Relaxed structures: I41/amd Sn(110) on P63/mmc Tc(0001)

6 cells of Sn(110) on 12 of Tc(0001), with [1-10] along [1-210]; the film is strained by −0.7% and −0.9% in the plane and +0.7% along its normal. The learned potential PET-MAD placed the film on the substrate, for up to three pairs of terminations. DFT then relaxed up to 6 Å on each side of the interface, with the rest of the substrate held and the rest of the film rigid, and the same atoms of each slab alone.

The interface (Sn36Tc72), relaxed in r2SCAN+rVV10:
108
Lattice="-4.1 -7.1014 0 8.2 -4.7343 0 0 0 38.4" pbc="T T F"
Tc 1.372 -10.254 7.444
Tc 4.105 -10.254 7.444
Tc -2.728 -7.887 7.444
Tc 0.005 -7.887 7.444
Tc 2.738 -7.887 7.444
Tc 5.472 -7.887 7.444
Tc -1.361 -5.52 7.444
Tc 1.372 -5.52 7.444
Tc 4.105 -5.52 7.444
Tc 6.838 -5.52 7.444
Tc 0.005 -3.153 7.444
Tc 2.739 -3.153 7.444
Tc 2.739 -11.041 9.542
Tc -1.361 -8.673 9.542
Tc 1.372 -8.674 9.542
Tc 4.106 -8.674 9.542
Tc -2.728 -6.306 9.542
Tc 0.006 -6.306 9.542
Tc 2.739 -6.306 9.542
Tc 5.472 -6.306 9.542
Tc -1.361 -3.939 9.542
Tc 1.372 -3.939 9.542
Tc 4.106 -3.939 9.542
Tc 0.006 -1.572 9.542
Tc 4.101 -10.259 11.75
Tc 0.001 -7.892 11.75
Tc 2.734 -7.892 11.75
Tc 5.468 -7.892 11.75
Tc -1.366 -5.525 11.75
Tc 1.368 -5.525 11.75
Tc 4.101 -5.525 11.75
Tc 6.834 -5.525 11.75
Tc 0.001 -3.158 11.75
Tc 2.734 -3.158 11.75
Tc 5.468 -3.158 11.75
Tc 1.368 -0.791 11.75
Tc 2.747 -11.049 13.861
Tc -1.351 -8.686 13.862
Tc 1.378 -8.688 13.865
Tc 4.115 -8.684 13.863
Tc -2.724 -6.32 13.866
Tc 0.015 -6.323 13.856
Tc 2.747 -6.316 13.865
Tc 5.482 -6.324 13.859
Tc 1.377 -3.95 13.865
Tc 4.114 -3.95 13.86
Tc -1.353 -3.95 13.864
Tc 0.012 -1.584 13.86
Tc 2.717 -7.899 16.128
Tc -1.364 -5.506 16.122
Tc 4.073 -5.502 16.144
Tc 6.823 -5.529 16.145
Tc 2.728 -3.142 16.146
Tc 1.37 -10.257 16.166
Tc 4.09 -10.239 16.163
Tc -0.019 -7.884 16.172
Tc 5.445 -7.871 16.169
Tc 1.345 -5.511 16.162
Tc 0 -3.156 16.171
Tc 1.338 -0.782 16.152
Tc 1.356 -8.668 18.229
Tc 4.084 -8.68 18.237
Tc 2.719 -6.359 18.153
Tc -2.698 -6.283 18.157
Tc -0.016 -6.285 18.245
Tc 5.421 -6.243 18.2
Tc 6.886 -3.981 18.239
Tc -1.385 -3.922 18.221
Tc 4.1 -3.918 18.218
Tc -0.022 -1.586 18.229
Tc 2.664 -1.581 18.206
Tc 1.426 -3.961 18.251
Sn -3.607 -7.062 20.539
Sn 3.125 -5.229 20.549
Sn 2.163 -9.858 20.582
Sn -0.239 -7.957 20.559
Sn 5.728 -7.478 20.562
Sn -0.005 -4.547 20.551
Sn 1.961 -2.676 22.394
Sn 3.971 -8.64 22.637
Sn 1.51 -6.915 22.677
Sn 7.29 -6.012 22.704
Sn -1.746 -5.625 22.675
Sn 4.774 -4.205 22.737
Sn 3.646 -10.825 24.745
Sn 0.867 -9.156 24.743
Sn -1.817 -7.746 24.732
Sn 4.32 -6.461 24.748
Sn 1.56 -4.781 24.719
Sn -1.113 -3.397 24.753
Sn 5.34 -9.425 26.772
Sn 2.607 -7.847 26.772
Sn -0.126 -6.269 26.772
Sn 6.024 -5.085 26.772
Sn 3.29 -3.507 26.772
Sn 0.557 -1.929 26.772
Sn 2.265 -10.015 28.918
Sn -0.468 -8.437 28.918
Sn 5.682 -7.253 28.918
Sn -3.201 -6.859 28.918
Sn 2.949 -5.676 28.918
Sn 0.215 -4.097 28.918
Sn 3.974 -8.635 30.923
Sn 1.241 -7.057 30.923
Sn 7.391 -5.873 30.923
Sn -1.493 -5.479 30.923
Sn 4.657 -4.295 30.923
Sn 1.924 -2.717 30.923

The strained slab of I41/amd Sn(110) alone (Sn36), relaxed in r2SCAN+rVV10:
36
Lattice="-4.1 -7.1014 0 8.2 -4.7343 0 0 0 24" pbc="T T F"
Sn 2.617 -10.695 6.819
Sn -0.117 -9.117 6.819
Sn 6.033 -7.932 6.82
Sn -2.85 -7.538 6.82
Sn 3.3 -6.354 6.819
Sn 0.566 -4.776 6.82
Sn 3.753 -8.8 8.797
Sn 1.019 -7.222 8.796
Sn 7.17 -6.038 8.798
Sn -1.714 -5.643 8.797
Sn 4.436 -4.46 8.797
Sn 1.703 -2.882 8.797
Sn 4.013 -11.194 10.979
Sn 1.28 -9.616 10.979
Sn -1.454 -8.038 10.979
Sn 4.696 -6.855 10.979
Sn 1.963 -5.277 10.979
Sn -0.77 -3.699 10.979
Sn 5.335 -9.445 13.013
Sn 2.601 -7.867 13.013
Sn -0.132 -6.289 13.013
Sn 6.018 -5.105 13.013
Sn 3.285 -3.527 13.013
Sn 0.551 -1.949 13.013
Sn 2.26 -10.035 15.159
Sn -0.474 -8.457 15.159
Sn 5.676 -7.274 15.159
Sn -3.207 -6.879 15.159
Sn 2.943 -5.696 15.159
Sn 0.209 -4.118 15.159
Sn 3.968 -8.655 17.164
Sn 1.235 -7.077 17.164
Sn 7.385 -5.894 17.164
Sn -1.498 -5.499 17.164
Sn 4.652 -4.316 17.164
Sn 1.918 -2.737 17.164
